Relaxed surfaces of PtZn23Be8Te32 (P-42m)

Miller indices refer to the conventional cell with roughly a = 11.9 Å, c = 11.8 Å. A slab's termination, or an adsorbate's site, needn't be the most stable one. Unless it was free, the lattice is the bulk crystal's, which may come from another functional.

A (110) slab (16 Be, 2 Pt, 64 Te and 46 Zn atoms), relaxed in r2SCAN with the first 64 atoms held:
128
Lattice="11.8324 0 0 0 17.066 0 0 0 29.4619" pbc="T T F"
Pt 0 0 11.497
Zn 5.916 0 11.497
Te 4.444 2.188 11.497
Te 10.586 2.302 11.497
Be 5.888 4.232 11.497
Be 0.046 4.367 11.497
Te 4.512 6.3 11.497
Te 10.4 6.336 11.497
Zn 0 8.533 11.497
Zn 5.916 8.533 11.497
Te 10.4 10.73 11.497
Te 4.512 10.766 11.497
Be 0.046 12.699 11.497
Be 5.888 12.834 11.497
Te 10.586 14.764 11.497
Te 4.444 14.878 11.497
Te 7.332 4.233 13.522
Te 7.332 12.833 13.522
Zn 2.874 2.093 13.625
Zn 8.958 2.127 13.59
Te 1.432 4.294 13.551
Zn 2.99 6.41 13.645
Zn 8.843 6.386 13.62
Zn 2.99 10.656 13.645
Zn 8.843 10.68 13.62
Te 1.432 12.772 13.551
Zn 8.958 14.939 13.59
Zn 2.874 14.973 13.625
Te 7.388 0 13.685
Te 1.432 8.533 13.694
Te 7.321 8.533 13.73
Te 1.247 0 13.799
Be 5.944 0 15.729
Te 4.5 2.025 15.73
Te 10.4 6.48 15.736
Be 11.786 8.533 15.663
Te 10.4 10.586 15.736
Te 4.5 15.041 15.73
Te 10.4 2.053 15.791
Zn 0 4.266 15.764
Zn 5.916 4.266 15.764
Te 4.5 6.508 15.797
Be 5.944 8.533 15.798
Te 4.5 10.558 15.797
Zn 0 12.799 15.764
Zn 5.916 12.799 15.764
Te 10.4 15.013 15.791
Be 11.786 0 15.864
Te 1.247 8.533 17.728
Te 1.432 0 17.834
Te 7.321 0 17.797
Te 7.388 8.533 17.842
Zn 2.99 2.123 17.883
Zn 8.843 2.147 17.907
Zn 2.874 6.44 17.903
Zn 8.958 6.406 17.937
Zn 2.874 10.626 17.903
Zn 8.958 10.66 17.937
Zn 2.99 14.943 17.883
Zn 8.843 14.919 17.907
Te 1.432 4.239 17.977
Te 7.332 4.3 18.005
Te 1.432 12.827 17.977
Te 7.332 12.766 18.005
Te 10.268 2.047 6.997
Te 4.453 6.518 7.048
Te 10.318 6.532 7.045
Te 4.453 10.548 7.048
Te 10.318 10.534 7.045
Te 10.268 15.019 6.997
Te 4.415 1.982 7.099
Te 4.415 15.084 7.099
Be 11.343 0 7.646
Zn 11.404 4.27 7.71
Zn 11.404 12.796 7.71
Be 5.564 0 7.844
Zn 5.501 4.245 7.756
Be 5.548 8.533 7.779
Be 11.436 8.533 7.782
Zn 5.501 12.821 7.756
Te 1.284 0 9.201
Zn 2.929 2.094 9.29
Zn 9.017 2.139 9.314
Zn 3.036 6.404 9.266
Zn 8.924 6.388 9.28
Te 1.456 8.533 9.301
Te 7.372 8.533 9.316
Zn 3.036 10.662 9.266
Zn 8.924 10.678 9.28
Zn 9.017 14.927 9.314
Zn 2.929 14.972 9.29
Te 7.432 0 9.351
Te 7.387 4.241 9.528
Te 1.461 4.29 9.474
Te 1.461 12.776 9.474
Te 7.387 12.825 9.528
Te 4.547 2.233 20.009
Te 10.435 2.186 20.003
Te 10.652 6.299 19.97
Te 10.652 10.767 19.97
Te 4.547 14.833 20.009
Te 10.435 14.88 20.003
Zn 0.094 0 20.143
Zn 5.995 0 20.116
Be 0.043 4.186 20.058
Be 5.889 4.325 20.062
Te 4.423 6.366 20.054
Zn 5.969 8.533 20.114
Te 4.423 10.7 20.054
Be 5.889 12.741 20.062
Be 0.043 12.88 20.058
Pt 0.283 8.533 20.169
Zn 2.564 2.169 21.644
Zn 8.445 2.166 21.634
Zn 8.618 6.397 21.571
Zn 2.29 6.46 21.565
Zn 2.29 10.606 21.565
Zn 8.618 10.669 21.571
Zn 2.564 14.897 21.644
Zn 8.445 14.9 21.634
Te 7.168 4.335 22.149
Te 7.168 12.731 22.149
Te 1.163 4.232 22.221
Te 1.163 12.834 22.221
Te 7.421 8.533 22.322
Te 1.423 0 22.411
Te 7.297 0 22.403
Te 1.175 8.533 22.638

A (110) slab (16 Be, 2 Pt, 64 Te and 46 Zn atoms), relaxed in r2SCAN with the first 64 atoms held:
128
Lattice="11.8324 0 0 0 17.066 0 0 0 29.3011" pbc="T T F"
Te 1.247 0 11.336
Te 7.388 0 11.45
Te 1.432 8.533 11.441
Te 7.321 8.533 11.405
Zn 2.874 2.093 11.511
Zn 8.958 2.127 11.545
Zn 2.99 6.41 11.491
Zn 8.843 6.386 11.515
Zn 2.99 10.656 11.491
Zn 8.843 10.68 11.515
Zn 8.958 14.939 11.545
Zn 2.874 14.973 11.511
Te 7.332 4.233 11.613
Te 1.432 4.294 11.585
Te 1.432 12.772 11.585
Te 7.332 12.833 11.613
Pt 0 0 13.638
Zn 5.916 0 13.638
Te 4.444 2.188 13.638
Te 10.586 2.302 13.638
Be 5.888 4.232 13.638
Be 0.046 4.367 13.638
Te 4.512 6.3 13.638
Te 10.4 6.336 13.638
Zn 0 8.533 13.638
Zn 5.916 8.533 13.638
Te 10.4 10.73 13.638
Te 4.512 10.766 13.638
Be 0.046 12.699 13.638
Be 5.888 12.834 13.638
Te 10.586 14.764 13.638
Te 4.444 14.878 13.638
Zn 8.958 2.127 15.731
Te 7.332 4.233 15.663
Te 1.432 4.294 15.692
Te 1.432 12.772 15.692
Te 7.332 12.833 15.663
Zn 8.958 14.939 15.731
Te 7.388 0 15.826
Zn 2.874 2.093 15.765
Zn 2.99 6.41 15.786
Zn 8.843 6.386 15.761
Te 1.432 8.533 15.835
Zn 2.99 10.656 15.786
Zn 8.843 10.68 15.761
Zn 2.874 14.973 15.765
Te 1.247 0 15.94
Te 7.321 8.533 15.871
Be 11.786 8.533 17.804
Be 5.944 0 17.87
Te 4.5 2.025 17.871
Te 10.4 2.053 17.932
Zn 0 4.266 17.905
Zn 5.916 4.266 17.905
Te 4.5 6.508 17.938
Te 10.4 6.48 17.877
Be 5.944 8.533 17.939
Te 4.5 10.558 17.938
Te 10.4 10.586 17.877
Zn 0 12.799 17.905
Zn 5.916 12.799 17.905
Te 4.5 15.041 17.871
Te 10.4 15.013 17.932
Be 11.786 0 18.005
Te 1.406 4.265 7.005
Te 7.275 4.271 7.008
Te 1.406 12.801 7.005
Te 7.275 12.795 7.008
Te 1.196 0 7.103
Te 7.069 0 7.204
Te 1.18 8.533 7.22
Te 7.107 8.533 7.172
Zn 2.546 2.087 7.752
Zn 8.427 2.109 7.756
Zn 2.546 6.429 7.77
Zn 8.453 6.427 7.764
Zn 2.546 10.637 7.77
Zn 8.453 10.639 7.764
Zn 2.546 14.979 7.752
Zn 8.427 14.957 7.756
Be 11.809 0 9.221
Zn 5.984 4.239 9.302
Zn 0.079 4.273 9.28
Be 5.939 8.533 9.322
Zn 0.079 12.793 9.28
Zn 5.984 12.827 9.302
Be 5.944 0 9.378
Te 4.507 2.025 9.425
Te 10.436 2.059 9.355
Te 4.551 6.482 9.383
Te 10.434 6.481 9.404
Be 0.006 8.533 9.37
Te 4.551 10.584 9.383
Te 10.434 10.585 9.404
Te 4.507 15.041 9.425
Te 10.436 15.007 9.355
Te 7.357 0 19.894
Te 1.316 8.533 19.926
Te 7.41 8.533 19.948
Te 1.471 0 19.952
Te 1.511 4.223 20.044
Te 1.511 12.843 20.044
Zn 3.074 2.1 20.107
Zn 8.899 2.138 20.131
Te 7.356 4.285 20.104
Zn 8.992 6.404 20.131
Zn 8.992 10.662 20.131
Te 7.356 12.781 20.104
Zn 8.899 14.928 20.131
Zn 3.074 14.966 20.107
Zn 2.964 6.44 20.158
Zn 2.964 10.626 20.158
Be 11.522 4.078 21.557
Be 5.511 4.278 21.625
Be 5.511 12.788 21.625
Be 11.522 12.988 21.557
Zn 5.496 0 21.683
Zn 11.417 0 21.7
Zn 5.492 8.533 21.682
Pt 11.355 8.533 21.701
Te 10.6 6.152 22.192
Te 10.6 10.914 22.192
Te 10.308 2.215 22.368
Te 4.422 2.26 22.366
Te 4.395 6.281 22.366
Te 4.395 10.785 22.366
Te 4.422 14.806 22.366
Te 10.308 14.851 22.368

A (101) slab (16 Be, 2 Pt, 64 Te and 46 Zn atoms), relaxed in r2SCAN with the first 64 atoms held:
128
Lattice="12.0675 0 0 0 16.9006 0 0 0 29.2107" pbc="T T F"
Te 10.44 1.703 11.188
Te 4.455 10.229 11.334
Te 10.506 10.258 11.322
Te 4.488 1.801 11.351
Zn 12.043 3.811 11.4
Zn 0 8.118 11.437
Zn 6.034 8.118 11.437
Zn 6.051 12.323 11.413
Pt 0 16.568 11.437
Zn 6.034 16.568 11.437
Zn 6.051 3.913 11.462
Te 4.455 6.007 11.54
Zn 12.043 12.425 11.474
Te 4.488 14.434 11.524
Te 10.506 5.978 11.553
Te 10.44 14.533 11.686
Zn 2.984 1.663 13.506
Zn 9.083 1.697 13.472
Te 1.547 3.884 13.527
Be 2.992 5.927 13.546
Te 7.613 7.974 13.545
Zn 3.014 10.155 13.539
Zn 9.053 10.179 13.515
Te 1.628 16.279 13.467
Te 7.643 3.933 13.557
Be 9.075 5.966 13.586
Te 1.561 7.96 13.575
Te 1.584 12.361 13.557
Te 7.587 12.367 13.552
Be 3.088 14.331 13.566
Be 8.979 14.395 13.632
Te 7.579 16.44 13.569
Te 4.425 5.916 15.579
Te 10.52 5.945 15.629
Zn 6.017 8.011 15.641
Te 4.48 14.372 15.596
Te 10.483 14.366 15.602
Zn 0.024 16.45 15.579
Te 4.425 1.704 15.744
Te 10.52 1.674 15.694
Zn 0 3.81 15.661
Zn 6.034 3.81 15.661
Zn 0.024 8.07 15.744
Te 4.48 10.148 15.727
Te 10.483 10.154 15.721
Zn 0 12.26 15.661
Zn 6.034 12.26 15.661
Zn 6.017 16.509 15.682
Be 9.075 1.653 17.737
Be 8.979 10.124 17.691
Te 1.561 16.56 17.748
Be 2.992 1.692 17.777
Te 1.547 3.735 17.796
Te 7.643 3.686 17.766
Zn 2.984 5.957 17.817
Te 7.579 8.08 17.754
Be 3.088 10.189 17.757
Te 1.584 12.159 17.766
Te 7.587 12.153 17.771
Zn 9.053 14.341 17.808
Zn 3.014 14.365 17.784
Te 7.613 16.546 17.778
Zn 9.083 5.922 17.851
Te 1.628 8.241 17.856
Te 4.427 6.103 6.96
Te 10.482 6.062 6.985
Te 4.373 14.533 7.002
Te 10.291 1.818 7.131
Te 4.255 1.874 7.098
Te 10.281 10.297 7.141
Te 10.544 14.577 7.104
Te 4.232 10.32 7.181
Zn 11.65 3.905 7.725
Zn 5.616 3.96 7.694
Zn 5.614 8.233 7.742
Zn 11.651 8.212 7.734
Zn 5.586 16.67 7.713
Zn 5.599 12.414 7.77
Zn 11.649 12.372 7.776
Zn 11.688 16.719 7.955
Be 8.989 1.842 9.195
Zn 9.138 6.046 9.249
Zn 3.096 6.076 9.232
Be 3.118 1.923 9.257
Te 1.612 3.885 9.317
Te 7.605 3.879 9.317
Te 7.641 8.244 9.333
Te 1.599 8.265 9.342
Be 3.01 10.306 9.302
Be 9.067 10.274 9.267
Te 7.662 12.321 9.327
Zn 9.152 14.544 9.328
Zn 3.062 14.573 9.292
Te 7.6 16.696 9.308
Te 1.59 12.35 9.377
Te 1.703 16.865 9.469
Te 10.614 10.072 19.601
Te 10.532 1.674 19.739
Te 4.498 1.633 19.75
Te 4.485 10.102 19.768
Zn 0.056 12.227 19.947
Zn 6.12 3.723 19.954
Zn 12.057 3.848 19.992
Te 4.505 5.836 19.95
Te 10.593 6.038 20.016
Zn 6.069 8 19.974
Zn 6.077 12.186 19.991
Te 4.494 14.307 19.967
Te 10.538 14.341 19.95
Zn 6.091 16.43 19.977
Zn 0.053 16.469 19.959
Pt 0.425 8.33 20.172
Zn 2.28 9.952 21.175
Be 8.686 5.818 21.414
Zn 8.733 9.972 21.412
Be 2.593 14.226 21.434
Be 8.677 14.295 21.44
Zn 2.591 1.545 21.488
Zn 8.629 1.612 21.488
Be 2.671 5.647 21.476
Te 1.46 12.242 22.147
Te 7.643 12.241 22.111
Te 1.464 3.747 22.195
Te 7.529 3.848 22.176
Te 7.546 7.819 22.151
Te 1.478 16.224 22.166
Te 7.532 16.269 22.184
Te 1.748 7.666 22.327
